Relaxed structures: amorphous SiO2/HfO2 with an oxide layer of 75% Cs and 25% Sc

Each slab has the added oxide between SiO2 below and HfO2 above. Learned potentials melted, quenched and relaxed it. DFT then relaxed only its middle, for up to 12 steps.

A slab (Cs6Hf24O102Sc2Si24), relaxed in r2SCAN:
158
Lattice="10.5 0 0 0 10.5 0 0 0 30" pbc="T T F"
O 8.595 2.858 5.174
O 0.786 3.398 5.35
O 10.207 0.818 5.438
O 5.875 2.416 5.495
O 2.65 5.409 5.512
O 3.262 2.797 5.649
O 3.583 8.041 5.722
O 1.741 9.798 5.714
Si 10.053 2.413 5.776
O 4.184 0.282 5.934
Si 7.246 3.088 6.075
Si 2.167 3.931 6.053
O 9.866 8.601 6.132
Si 4.482 1.883 6.179
Si 0.245 10.005 6.248
O 5.073 6.066 6.286
Si 3.532 6.531 6.326
O 7.477 7.368 6.324
Si 3.209 9.513 6.31
O 7.181 4.684 6.357
Si 6.567 6.095 6.861
Si 8.673 8.107 7.156
O 10.048 2.59 7.386
O 7.49 2.323 7.484
O 2.063 4.099 7.688
O 4.572 2.184 7.768
O 2.935 6.519 7.847
O 0.291 10.341 7.838
O 3.147 9.309 7.912
O 8.343 9.506 7.951
Si 8.811 2.454 8.406
O 8.938 7.068 8.425
O 6.499 6.269 8.482
Si 2.335 5.307 8.758
Si 9.527 10.202 8.848
Si 4.006 2.595 9.236
O 9.008 1.161 9.318
O 8.767 3.772 9.319
Si 3.112 10.135 9.349
O 3.007 1.283 9.406
O 3.515 4.201 9.506
Si 7.646 6.889 9.48
O 1.177 5.597 9.813
O 1.871 9.547 10.15
O 7.37 8.287 10.203
O 9.896 9.449 10.218
O 4.387 9.645 10.238
O 5.276 2.454 10.26
O 7.629 5.712 10.633
Si 8.368 4.267 10.79
O 6.854 0.377 11.041
O 1.269 3.381 11.244
Si 0.668 9.706 11.209
Si 0.793 4.918 11.283
Si 6.313 1.857 11.358
O 7.457 3.092 11.502
Si 7.235 9.294 11.541
O 9.7 4.743 11.582
Si 4.346 9.022 11.748
O 0.695 0.742 11.76
O 3.356 7.736 11.852
Cs 4.822 5.154 12.103
O 5.843 8.6 12.143
O 3.058 1.981 12.221
Si 1.431 2.116 12.274
O 1.47 5.93 12.336
O 0.887 8.549 12.321
O 8.375 9.327 12.588
O 5.548 1.8 12.819
Si 2.025 7.449 12.832
O 3.906 10.124 12.855
Si 4.053 1.2 13.232
O 0.932 2.453 13.743
Cs 9.12 6.828 13.918
Cs 8.563 1.431 14.317
O 2.401 7.415 14.343
O 3.642 1.408 14.757
Sc 1.697 1.758 15.471
O 8.737 4.284 15.479
O 0.533 0.377 16.085
Cs 4.602 4.152 16.091
Cs 4.214 9.192 16.218
O 9.543 8.312 16.26
O 1.959 2.861 17.04
Hf 8.298 4.324 17.284
Cs 1.566 6.425 17.344
O 6.979 6.055 17.393
Hf 9.855 9.914 17.4
O 6.738 3.05 17.464
Sc 8.531 7.412 17.702
O 7.836 9.732 17.802
O 9.714 3.315 18.405
O 9.479 5.781 18.354
Hf 1.062 2.576 18.767
O 10.183 8.478 18.752
O 0.007 0.793 18.893
O 5.222 0.887 19.035
O 5.243 8.089 19.001
O 4.777 4.555 19.094
Hf 6.282 2.784 19.375
Hf 6.248 6.131 19.371
Hf 6.639 9.823 19.461
O 1.332 4.418 19.659
O 7.737 7.509 19.661
O 7.638 1.429 19.805
O 7.528 4.487 19.814
O 2.698 2.369 20.022
Hf 9.741 4.636 20.139
O 2.903 9.704 20.13
O 2.886 6.398 20.274
Hf 3.344 4.47 20.528
Hf 3.896 0.85 20.592
Hf 9.392 0.9 20.627
Hf 3.918 8.051 20.596
Hf 9.473 8.162 20.613
O 8.108 9.73 20.776
O 10.267 2.742 20.978
O 5.059 2.763 21.062
O 10.279 6.34 21.056
O 5.337 6.386 21.119
O 5.307 9.758 21.115
O 0.071 9.788 21.155
O 3.991 1.031 22.721
O 9.242 1.037 22.715
O 3.988 4.535 22.719
O 9.236 4.537 22.716
O 3.99 8.035 22.722
O 9.239 8.028 22.719
O 1.267 1.03 22.917
O 6.519 1.031 22.908
O 1.265 4.531 22.922
O 6.515 4.531 22.909
O 1.267 8.025 22.92
O 6.517 8.032 22.91
Hf 0.153 2.78 23.203
Hf 5.401 2.78 23.2
Hf 0.151 6.278 23.209
Hf 5.401 6.281 23.199
Hf 0.154 9.778 23.202
Hf 5.401 9.782 23.203
Hf 2.738 1.028 24.306
Hf 7.988 1.031 24.298
Hf 2.739 4.529 24.308
Hf 7.985 4.53 24.3
Hf 2.739 8.027 24.309
Hf 7.986 8.03 24.301
O 1.59 2.779 24.733
O 4.032 2.78 24.673
O 6.838 2.781 24.726
O 9.28 2.783 24.671
O 1.592 6.278 24.739
O 4.035 6.281 24.675
O 6.839 6.281 24.724
O 9.28 6.28 24.68
O 1.59 9.777 24.732
O 4.032 9.783 24.678
O 6.84 9.781 24.727
O 9.28 9.784 24.669

A slab (Cs6Hf24O102Sc2Si24), relaxed in r2SCAN:
158
Lattice="10.5 0 0 0 10.5 0 0 0 30" pbc="T T F"
O 8.186 3.61 5.244
O 2.804 2.815 5.263
O 5.684 2.677 5.41
O 4.209 0.537 5.474
O 9.304 6.249 5.5
O 7.726 0.898 5.628
O 0.268 4.088 5.584
O 0.856 7.983 5.685
Si 4.201 2.12 5.836
Si 7.235 2.443 5.919
Si 9.264 4.665 5.917
O 8.827 8.846 5.927
O 6.186 9.282 5.906
O 3.549 8.567 5.994
Si 1.425 3.113 6.154
Si 9.853 7.605 6.237
Si 4.667 9.713 6.294
Si 7.643 9.903 6.32
O 0.707 1.694 6.548
Si 2.077 8.446 6.669
O 1.689 9.894 7.274
O 4.124 2.274 7.442
O 7.365 2.613 7.541
O 1.978 3.761 7.54
O 8.797 4.752 7.472
Si 0.971 0.713 7.831
O 2.145 7.383 7.902
O 10.065 7.369 7.863
O 4.688 10.034 7.883
O 7.71 10.076 7.93
Si 2.926 2.761 8.409
Si 7.881 3.848 8.459
O 10.11 0.345 8.594
O 1.993 1.491 8.838
Si 0.854 7.152 8.866
O 6.592 4.489 9.171
Si 8.648 10.43 9.175
Si 4.674 9.513 9.408
O 8.96 3.531 9.646
O 3.627 3.437 9.658
O 0.881 5.731 9.657
O 4.487 7.958 9.704
O 7.987 1.126 10.051
O 0.878 8.26 10.075
O 8.821 9.193 10.194
O 6.118 9.609 10.225
O 6.452 6.758 10.37
O 3.644 10.288 10.457
Si 6.438 5.22 10.611
Si 5.832 8.134 10.991
Si 3.769 3.845 11.181
Si 8.952 3.841 11.223
Si 1.073 5.389 11.231
O 5.101 4.731 11.393
Si 7.713 1.288 11.634
O 2.454 4.67 11.595
O 7.72 4.839 11.551
O 10.352 4.457 11.727
Si 0.883 8.25 11.699
Si 8.506 9.06 11.786
O 6.172 1.616 11.96
Si 3.612 9.618 11.957
O 8.666 2.528 12.121
O 7.195 8.214 12.105
O 3.781 2.646 12.232
O 1.149 6.709 12.159
O 4.635 8.362 12.168
O 2.057 9.193 12.305
O 9.952 8.584 12.392
O 8.279 0.033 12.462
Si 4.873 1.66 12.947
O 4.069 0.249 13.043
O 5.263 2.274 14.37
Cs 3.265 5.062 14.522
Cs 7.808 3.834 14.804
Cs 1.324 0.635 15.274
Sc 4.698 2.07 16.296
O 2.942 2.915 16.411
O 4.354 0.136 16.464
O 9.582 2.532 16.453
Cs 7.736 10.191 16.727
O 5.995 3.133 17.339
Cs 5.949 6.185 17.594
Cs 0.838 6.823 17.552
O 1.922 9.437 17.75
Hf 3.867 10.017 18.228
Hf 9.412 2.844 18.291
Sc 2.407 3.11 18.318
O 5.809 9.167 18.501
O 0.639 4.035 18.701
O 9.516 8.983 18.75
O 3.691 4.526 18.762
O 2.364 1.128 18.909
O 7.747 1.658 18.864
O 8.475 4.519 18.968
O 4.753 1.262 19.179
O 10.148 1.256 19.323
Hf 6.112 2.772 19.339
O 3.765 8.179 19.341
Hf 0.806 10.057 19.33
O 6.009 4.762 20.007
O 0.829 8.094 20.166
O 7.437 7.071 20.382
Hf 5.895 8.554 20.353
Hf 9.181 8.232 20.552
Hf 8.566 1.062 20.741
O 2.338 3.204 20.66
Hf 0.754 4.526 20.674
Hf 4.006 4.81 20.685
O 7.552 9.773 20.686
Hf 3.381 1.295 20.777
Hf 7.901 4.916 20.811
O 2.214 5.949 20.798
O 2.246 10.067 20.848
Hf 2.68 7.979 20.939
O 7.452 2.861 20.996
O 9.816 6.125 21.116
O 4.759 2.889 21.23
O 9.999 3.125 21.286
O 4.695 6.73 21.277
O 4.781 9.989 21.28
O 9.998 10.057 21.277
O 3.463 1.227 22.891
O 8.714 1.235 22.894
O 3.468 4.733 22.89
O 8.716 4.731 22.895
O 3.466 8.238 22.894
O 8.717 8.232 22.895
O 0.741 1.232 23.09
O 5.992 1.23 23.088
O 0.744 4.731 23.084
O 5.994 4.733 23.091
O 0.743 8.231 23.092
O 5.996 8.232 23.085
Hf 4.881 2.981 23.374
Hf 10.128 2.982 23.378
Hf 4.882 6.483 23.376
Hf 10.13 6.481 23.378
Hf 4.877 9.98 23.378
Hf 10.129 9.981 23.378
Hf 2.215 1.23 24.477
Hf 7.462 1.23 24.478
Hf 2.216 4.73 24.473
Hf 7.466 4.731 24.481
Hf 2.216 8.231 24.479
Hf 7.465 8.231 24.478
O 3.51 2.98 24.844
O 3.51 6.483 24.845
O 8.757 9.984 24.849
O 1.069 2.984 24.903
O 6.317 2.981 24.902
O 8.759 2.983 24.853
O 1.069 6.479 24.904
O 6.318 6.485 24.906
O 8.76 6.481 24.851
O 1.067 9.982 24.905
O 3.508 9.983 24.854
O 6.316 9.981 24.904

A slab (Cs6Hf24O102Sc2Si24), relaxed in r2SCAN:
158
Lattice="10.5 0 0 0 10.5 0 0 0 30" pbc="T T F"
O 7.322 1.73 5.238
O 6.641 9.567 5.317
O 9.236 10.458 5.346
O 7.495 7.1 5.504
O 0.609 8.67 5.463
O 7.77 4.581 5.556
O 1.306 0.767 5.706
Si 7.697 0.242 5.79
O 10.034 6.24 5.769
O 4.83 7.526 5.905
O 2.22 6.694 5.963
Si 6.352 8.117 6.05
Si 0.179 10.134 6.001
Si 7.357 3.101 6.144
Si 8.454 5.959 6.146
O 3.028 2.708 6.176
O 4.219 4.967 6.266
Si 0.727 7.261 6.263
Si 3.73 6.478 6.53
O 5.844 3.1 6.761
Si 1.938 1.7 6.878
Si 4.263 3.494 6.933
O 8.655 2.882 7.073
O 7.672 0.173 7.424
O 6.643 8.289 7.632
O 0.143 10.117 7.631
O 0.671 2.4 7.679
O 8.443 6.073 7.779
O 0.541 7.594 7.864
O 2.887 0.908 7.965
O 3.634 6.554 8.127
Si 9.725 2.888 8.26
Si 7.491 9.409 8.433
O 3.903 3.24 8.525
Si 0.024 8.908 8.712
O 10.012 4.357 8.895
O 8.915 8.817 8.964
Si 3.412 1.866 9.22
Si 8.889 5.578 9.24
O 9.354 1.825 9.43
Si 3.532 5.889 9.57
O 6.742 9.987 9.737
O 2.335 4.886 9.831
O 4.717 1.207 9.861
O 4.943 5.261 10.049
O 7.449 5.64 10.048
O 0.838 8.885 10.168
O 2.29 2.328 10.298
O 9.811 6.361 10.309
O 3.205 7.231 10.402
Si 5.628 0.168 10.695
Si 9.338 1.874 11.02
Si 6.123 5.753 11.018
O 4.584 9.488 11.041
Si 2.16 3.822 11.087
Si 4.097 8.043 11.443
O 8.417 3.112 11.457
O 0.614 4.285 11.517
O 8.742 0.442 11.678
Si 10.341 5.684 11.697
O 5.465 7.143 11.712
Si 1.247 8.394 11.717
O 0.246 1.63 11.874
O 6.091 0.826 12.071
O 0.717 6.946 12.246
O 3.103 3.855 12.324
O 6.541 4.844 12.284
O 2.781 8.474 12.384
Si 10.103 0.331 12.668
Si 7.952 4.132 12.678
O 9.107 5.312 12.724
O 0.484 9.507 12.654
Cs 3.238 1.248 13.287
Sc 7.46 1.208 13.487
O 7.71 3.196 13.942
O 9.485 0.708 14.073
O 7.147 0.274 15.1
Cs 1.483 7.386 15.754
Hf 8.983 0.195 16.122
Cs 5.773 8.352 16.142
O 0.53 10.41 16.108
Cs 5.504 2.942 16.476
Cs 0.958 3.666 16.492
O 8.737 1.726 17.215
O 8.588 9.088 17.187
O 3.185 5.654 17.281
O 3.136 9.169 17.438
O 2.696 1.706 17.566
Hf 1.722 0.055 17.657
Cs 8.367 5.73 17.908
O 7.045 3.347 18.772
O 0.025 0.269 18.91
O 10.47 7.578 18.861
O 10.002 3.565 19.009
O 5.095 7.258 18.98
O 5.034 0.318 19.079
Hf 3.578 5.697 19.123
Hf 9.119 9.096 19.144
Hf 8.552 2.167 19.234
O 4.402 3.791 19.204
Hf 3.956 8.996 19.311
Sc 3.593 1.914 19.454
O 7.897 0.201 19.595
O 2.489 10.391 19.751
O 1.767 5.248 19.911
O 2.686 7.6 20.032
O 7.71 8.07 19.987
O 1.931 2.291 20.52
O 7.225 5.403 20.535
Hf 0.559 3.83 20.638
Hf 6.054 3.797 20.551
Hf 0.807 7.116 20.572
Hf 6.221 0.458 20.715
Hf 6.211 7.058 20.736
Hf 0.853 0.516 20.759
O 7.293 2.195 20.962
O 9.956 1.983 21.126
O 4.723 5.554 21.143
O 5.092 9.068 21.107
O 10.355 9.086 21.06
O 4.788 1.958 21.15
O 10.109 5.578 21.211
O 0.759 0.289 22.814
O 6.008 0.29 22.804
O 0.758 3.788 22.811
O 6.006 3.792 22.804
O 0.759 7.293 22.809
O 6.007 7.289 22.802
O 3.48 0.293 22.996
O 8.733 0.29 23.004
O 3.477 3.79 22.995
O 8.732 3.792 23.003
O 3.481 7.291 23.003
O 8.73 7.293 22.998
Hf 4.597 2.042 23.283
Hf 9.848 2.041 23.295
Hf 4.594 5.54 23.285
Hf 9.845 5.544 23.289
Hf 4.597 9.042 23.283
Hf 9.849 9.041 23.294
Hf 2.015 0.29 24.395
Hf 7.261 0.289 24.39
Hf 2.01 3.789 24.393
Hf 7.258 3.79 24.39
Hf 2.01 7.29 24.394
Hf 7.258 7.29 24.388
O 0.716 2.042 24.771
O 3.16 2.041 24.812
O 5.965 2.043 24.757
O 8.405 2.04 24.816
O 0.713 5.545 24.762
O 3.155 5.537 24.814
O 5.96 5.541 24.761
O 8.403 5.543 24.813
O 0.719 9.04 24.769
O 3.161 9.044 24.813
O 5.965 9.042 24.758
O 8.407 9.038 24.817

A slab (Cs6Hf24O102Sc2Si24), relaxed in r2SCAN:
158
Lattice="10.5 0 0 0 10.5 0 0 0 30" pbc="T T F"
O 9.89 1.242 5.327
O 2.17 0.05 5.367
O 4.675 0.869 5.392
O 7.197 1.579 5.569
O 4.207 8.718 5.729
O 5.341 3.475 5.848
Si 0.76 0.581 6.02
Si 3.661 10.243 5.997
Si 5.706 1.906 6.112
O 4.379 6.017 6.106
O 2.787 3.875 6.209
Si 8.631 1.666 6.32
Si 4.265 4.461 6.561
Si 4.683 7.5 6.719
O 0.191 9.733 6.726
O 1.183 1.843 6.945
O 8.65 3.185 6.909
O 0.354 4.46 6.877
O 6.298 7.531 6.981
Si 1.56 3.396 7.156
O 8.454 5.859 7.284
Si 9.352 4.511 7.513
O 8.646 0.603 7.562
O 3.704 10.429 7.622
O 5.608 1.663 7.729
Si 7.62 7.162 7.868
O 8.622 8.437 7.865
Si 9.533 9.768 7.869
O 3.813 7.754 8.075
O 4.452 4.374 8.186
Si 4.726 0.668 8.652
O 2.054 3.38 8.702
O 9.582 4.357 9.109
Si 3.185 4.396 9.271
O 7.175 6.764 9.332
O 10.195 9.879 9.332
O 2.648 5.913 9.427
O 3.948 1.793 9.525
Si 3.478 7.298 9.58
O 5.403 10.294 9.84
O 2.431 8.34 10.236
O 10.032 1.78 10.372
Si 9.761 3.405 10.497
O 4.826 7.17 10.485
O 6.099 3.19 10.577
Si 10.194 0.197 10.743
Si 4.587 2.676 10.747
Si 6.424 6.934 10.746
O 3.632 3.974 10.766
Cs 10.073 6.937 10.804
O 0.499 4.047 11.299
O 8.458 3.654 11.387
Si 5.091 0.127 11.454
O 7.171 8.139 11.494
O 1.129 10.264 11.461
O 6.663 5.584 11.551
Si 2.345 9.172 11.634
O 8.989 10.116 11.655
Si 6.915 3.961 11.803
O 4.569 1.599 11.933
O 3.83 9.742 11.896
O 6.437 10.45 12.258
Si 7.682 9.407 12.442
O 1.8 5.656 12.818
Si 0.982 4.186 12.881
O 2.212 8.226 12.915
O 6.463 3.63 13.258
O 1.843 2.976 13.465
Si 1.391 6.994 13.686
O 10.394 7.407 13.675
Cs 4.754 6.045 13.902
O 7.911 9.09 13.938
O 10.352 4.374 14.026
Cs 10.384 10.137 14.749
Cs 3.596 0.832 14.777
O 2.176 6.869 15.149
Cs 8.139 2.706 15.391
Sc 1.247 3.68 15.462
Cs 8.447 6.642 15.503
O 3.137 3.943 15.664
O 0.661 2.058 16.478
Sc 4.826 3.698 16.469
O 6.09 5.199 16.627
O 0.626 5.435 16.715
Si 1.544 6.813 16.666
O 5.56 1.883 16.752
O 0.946 8.323 16.87
O 2.352 6.509 18.066
O 9.831 0.022 18.367
Hf 0.453 1.841 18.41
O 4.512 3.907 18.427
O 7.379 7.199 18.405
O 7.166 10.485 18.45
O 9.787 3.609 18.472
O 4.86 7.126 18.546
O 4.666 10.306 18.522
O 7.027 3.432 18.571
Hf 6.117 5.407 18.602
Hf 5.943 1.631 18.663
O 10.237 7.043 18.795
Hf 0.629 8.989 18.771
O 1.82 0.377 18.929
Hf 0.697 5.146 18.885
Hf 6.097 8.76 18.949
O 1.814 3.255 18.98
Hf 3.426 6.965 19.942
O 2.246 8.621 19.942
Hf 8.555 0.085 20.04
Hf 8.465 3.497 20.033
Hf 8.653 7.045 20.043
Hf 3.411 10.373 20.018
Hf 3.43 3.723 20.059
O 7.503 5.343 20.156
O 7.35 1.713 20.322
O 4.4 1.798 20.298
O 2.187 5.376 20.303
O 9.94 1.771 20.412
O 7.455 8.796 20.402
O 9.958 5.208 20.527
O 4.759 5.327 20.494
O 4.725 8.749 20.543
O 9.973 8.912 20.49
O 3.543 0.045 22.16
O 8.794 0.042 22.154
O 3.552 3.538 22.16
O 8.803 3.531 22.155
O 3.545 7.047 22.163
O 8.797 7.041 22.156
O 0.831 3.539 22.348
O 6.08 3.54 22.348
O 0.821 0.042 22.355
O 6.071 0.04 22.356
O 0.823 7.041 22.355
O 6.072 7.042 22.357
Hf 4.959 1.791 22.643
Hf 10.209 1.791 22.64
Hf 4.963 5.289 22.644
Hf 10.214 5.287 22.639
Hf 4.957 8.793 22.649
Hf 10.208 8.792 22.641
Hf 2.292 0.042 23.745
Hf 7.544 0.04 23.741
Hf 2.296 3.539 23.742
Hf 7.548 3.536 23.739
Hf 2.294 7.041 23.745
Hf 7.547 7.039 23.741
O 3.587 1.792 24.117
O 8.837 1.786 24.114
O 3.591 5.29 24.113
O 8.842 5.286 24.107
O 3.586 8.797 24.121
O 8.838 8.791 24.111
O 1.145 1.795 24.169
O 6.397 1.793 24.169
O 1.151 5.289 24.168
O 6.403 5.287 24.169
O 1.145 8.792 24.168
O 6.398 8.79 24.171

A slab (Cs6Hf24O102Sc2Si24), relaxed in r2SCAN:
158
Lattice="10.5 0 0 0 10.5 0 0 0 30" pbc="T T F"
O 2.688 8.373 5.175
O 5.634 8.903 5.215
O 8.114 7.74 5.272
O 8.917 5.226 5.507
O 0.233 7.231 5.496
O 9.83 2.774 5.719
O 2.514 5.866 5.845
O 7.098 3.295 5.923
Si 9.237 6.753 5.935
Si 4.132 8.754 5.877
O 1.936 1.716 5.995
Si 1.753 7.309 6.022
Si 7.04 8.724 6.019
O 4.581 2.198 6.184
Si 8.638 3.799 6.22
O 4.945 4.82 6.165
O 7.721 10.191 6.238
Si 0.407 1.832 6.546
O 3.812 10.216 6.484
O 10.269 0.332 6.591
Si 5.612 3.394 6.588
Si 3.354 1.25 6.696
Si 3.883 5.871 6.74
O 4.424 7.41 6.765
Si 8.854 0.055 7.35
O 6.888 8.104 7.54
O 9.16 6.843 7.558
O 1.863 7.658 7.642
O 8.757 3.938 7.847
O 0.353 2.418 8.085
O 8.46 1.379 8.2
O 5.71 3.415 8.193
O 3.043 1.366 8.264
O 3.432 5.638 8.295
Si 8.254 7.881 8.412
O 9.001 9.326 8.395
Si 9.342 2.672 8.678
Si 2.546 6.866 8.92
O 3.406 8.168 9.426
Si 3.711 1.039 9.717
Si 5.687 3.33 9.781
O 4.767 10.29 9.848
O 8.122 7.438 9.94
O 1.598 6.351 10.04
O 4.362 2.464 10.206
O 9.366 2.877 10.285
O 5.799 4.86 10.31
O 6.871 2.423 10.361
Si 4.366 8.804 10.492
Cs 1.745 3.827 10.609
O 2.471 0.707 10.733
O 5.456 7.622 10.758
Si 8.182 2.282 11.293
Si 5.749 6.124 11.325
Si 8.127 7.623 11.546
O 8.577 0.737 11.578
O 3.699 9.236 11.946
O 7.215 6.34 12.047
O 7.445 8.979 12.107
Si 2.452 10.293 12.082
O 9.627 7.583 12.177
O 4.527 5.716 12.309
O 1.109 9.455 12.288
O 7.982 3.036 12.676
Si 8.138 10.277 12.825
Si 0.031 8.579 13.179
O 3.457 3.406 13.264
O 2.662 0.816 13.35
Cs 9.907 4.936 13.512
Si 4.394 4.732 13.581
O 9.443 9.733 13.648
O 7.177 0.497 13.867
O 5.879 4.282 14.107
Si 3.376 2.028 14.187
Sc 6.956 2.41 14.345
O 0.652 7.801 14.398
O 4.848 1.647 14.728
O 3.889 5.577 14.847
Cs 3.522 8.53 15.136
O 8.654 2.667 15.538
O 2.62 2.311 15.613
Hf 5.528 5.094 16.095
O 6.105 3.01 16.422
Cs 0.365 0.349 16.462
Cs 0.994 5.833 16.836
Cs 7.079 9.286 16.797
Hf 4.298 2.159 16.856
O 7.466 5.163 16.891
O 5.353 6.835 17.023
Hf 7.97 3.172 17.247
O 4.112 4.538 17.408
O 4.243 0.315 17.499
O 7.617 1.486 18.219
O 2.906 7.308 18.551
O 8.993 7.364 18.563
O 9.131 4.167 18.692
Hf 4.525 6.115 18.696
O 4.586 2.39 18.832
Sc 7.756 5.825 18.852
O 9.685 0.21 19.327
O 2.115 0.317 19.305
O 6.029 4.771 19.359
O 6.116 7.281 19.548
Hf 4.024 0.526 19.567
O 6.015 10.193 19.824
Hf 7.83 0.816 20.024
O 1.004 2.732 20.018
O 0.722 6.097 20.218
Hf 9.708 7.635 20.338
Hf 10.194 4.068 20.402
Hf 2.307 7.449 20.384
Hf 0.599 0.776 20.459
Hf 5.189 3.369 20.513
O 0.819 8.835 20.561
O 6.607 2.206 20.849
O 3.634 5.886 20.78
O 8.703 5.827 20.875
Hf 6.014 8.546 20.918
O 3.847 9.038 20.853
O 8.161 9.095 20.941
O 3.663 2.062 21.016
O 9.146 2.232 20.954
O 4.898 0.48 22.557
O 10.148 0.481 22.556
O 4.894 3.99 22.554
O 10.145 3.982 22.556
O 4.9 7.482 22.554
O 10.148 7.484 22.553
O 7.622 0.482 22.748
O 2.375 7.485 22.746
O 2.372 0.483 22.751
O 2.369 3.983 22.751
O 7.619 3.983 22.75
O 7.624 7.484 22.753
Hf 3.485 2.234 23.04
Hf 8.736 2.233 23.04
Hf 3.487 5.734 23.038
Hf 8.736 5.733 23.039
Hf 3.491 9.234 23.04
Hf 8.74 9.233 23.041
Hf 0.903 0.481 24.14
Hf 6.156 0.481 24.138
Hf 0.899 3.982 24.14
Hf 6.148 3.983 24.137
Hf 0.906 7.483 24.135
Hf 6.153 7.483 24.14
O 4.859 2.239 24.509
O 10.108 2.234 24.513
O 4.856 5.736 24.514
O 10.109 5.736 24.51
O 4.864 9.232 24.514
O 10.114 9.235 24.513
O 2.049 2.232 24.567
O 7.299 2.231 24.563
O 2.049 5.734 24.561
O 7.298 5.732 24.564
O 2.055 9.232 24.563
O 7.305 9.235 24.565

A slab (Cs6Hf24O102Sc2Si24), relaxed in r2SCAN:
158
Lattice="10.5 0 0 0 10.5 0 0 0 30" pbc="T T F"
O 8.064 9.692 5.159
O 6.904 7.275 5.401
O 8.141 2.042 5.601
O 1.685 6.778 5.67
O 9.667 7.594 5.675
O 1.143 9.414 5.664
O 4.306 6.373 5.797
Si 8.178 8.204 5.864
O 1.596 1.596 5.978
O 2.412 4.269 6.038
Si 8.206 0.493 6.154
Si 0.683 7.931 6.198
Si 2.838 5.842 6.324
O 10.346 3.455 6.353
Si 0.858 0.258 6.546
Si 5.647 7.048 6.453
Si 1.409 3.101 6.611
O 9.749 0.4 6.668
Si 8.802 3.103 6.677
O 8.108 4.556 6.852
O 6.993 0.261 7.249
O 5.395 8.51 7.182
O 7.948 8.412 7.485
O 6.148 6.028 7.601
O 0.767 7.976 7.828
O 2.857 6.079 7.918
Si 6.639 9.309 7.917
O 8.52 2.298 8.074
O 1.36 10.481 8.069
O 1.627 2.932 8.198
Si 7.375 5.182 8.169
Si 0.899 9.18 8.919
O 6.852 3.969 9.103
O 8.43 5.899 9.148
Si 7.709 2.672 9.413
Si 3.397 5.69 9.37
O 6.561 9.319 9.515
O 3.42 4.098 9.605
Si 2.12 3.128 9.727
O 10.048 9.609 9.723
O 4.832 6.282 9.813
O 6.788 1.541 10.085
O 2.026 8.934 10.073
O 2.316 6.286 10.426
O 8.755 3.171 10.54
O 2.594 1.836 10.554
O 0.931 3.866 10.569
Si 8.263 6.161 10.743
O 8.098 7.718 10.89
Si 6.969 8.978 11.099
Si 5.463 6.38 11.305
Si 9.809 10.086 11.258
O 6.858 5.519 11.399
O 9.635 5.691 11.495
O 10.003 1.173 11.554
Si 6.308 1.279 11.626
O 5.777 7.9 11.671
Si 2.049 9.201 11.674
O 8.335 9.806 11.77
Si 9.033 2.399 11.923
Si 0.265 4.571 11.851
O 6.069 10.225 11.877
O 4.872 1.942 11.966
Si 2.608 6.31 12.003
Si 3.244 1.528 12.051
O 3.055 10.367 12.12
O 0.508 9.429 12.153
O 4.185 5.885 12.284
O 7.557 1.983 12.547
O 2.463 7.843 12.508
O 1.466 5.356 12.693
O 9.934 3.477 12.781
O 2.656 2.245 13.309
Cs 9.714 7.533 14.166
Cs 4.779 8.728 14.274
Cs 4.766 3.965 14.438
O 7.259 7.086 15.11
Cs 8.313 4.216 15.749
Cs 7.674 10.348 16.045
Cs 1.985 1.896 16.247
O 5.361 5.35 16.84
O 0.169 5.395 16.871
Sc 6.596 6.917 16.873
O 0.291 8.593 16.886
O 5.53 8.677 16.955
Sc 1.329 6.896 17.102
O 8.246 6.409 18.226
O 3.001 6.54 18.199
O 8.979 0.183 18.532
O 3.591 3.361 18.537
O 3.719 0.18 18.55
O 8.855 3.386 18.564
O 0.991 0.242 18.665
O 6.258 0.212 18.677
O 0.856 3.401 18.704
O 6.12 3.394 18.673
Hf 4.8 5.115 18.741
Hf 5.013 9.016 18.824
Hf 10.288 9.042 18.787
Hf 10.021 5.128 18.851
O 0.526 7.036 18.94
O 5.734 7.023 18.953
Hf 4.868 1.804 19.156
Hf 10.1 1.811 19.19
O 8.617 8.629 19.955
Hf 2.243 6.902 20.136
Hf 7.44 6.883 20.093
O 3.367 8.646 20.057
Hf 2.342 0.002 20.175
Hf 2.273 3.527 20.182
Hf 7.495 3.522 20.189
Hf 7.589 10.477 20.187
O 3.425 5.249 20.373
O 8.682 5.234 20.435
O 3.437 1.77 20.558
O 8.678 1.755 20.57
O 6.143 5.149 20.567
O 0.89 5.178 20.574
O 0.899 8.923 20.574
O 6.178 8.907 20.601
O 0.928 1.761 20.701
O 6.172 1.764 20.699
O 2.066 0.004 22.295
O 7.315 0.01 22.303
O 2.066 3.511 22.296
O 7.322 3.507 22.304
O 2.07 7.006 22.296
O 7.321 7.001 22.301
O 4.79 0.01 22.498
O 10.036 0.007 22.488
O 4.791 3.507 22.489
O 10.042 3.511 22.5
O 4.794 7.007 22.498
O 10.043 7.01 22.493
Hf 0.652 1.757 22.776
Hf 5.906 1.759 22.787
Hf 0.657 5.261 22.781
Hf 5.908 5.256 22.784
Hf 0.656 8.761 22.778
Hf 5.904 8.758 22.784
Hf 3.315 0.007 23.883
Hf 8.569 0.006 23.885
Hf 3.318 3.506 23.88
Hf 8.57 3.508 23.891
Hf 3.318 7.006 23.884
Hf 8.571 7.007 23.886
O 2.019 1.757 24.249
O 4.46 1.761 24.308
O 7.272 1.761 24.263
O 9.714 1.753 24.304
O 2.021 5.262 24.259
O 4.463 5.253 24.303
O 7.273 5.257 24.262
O 9.716 5.262 24.309
O 2.023 8.759 24.253
O 4.464 8.756 24.308
O 7.275 8.757 24.254
O 9.717 8.76 24.306
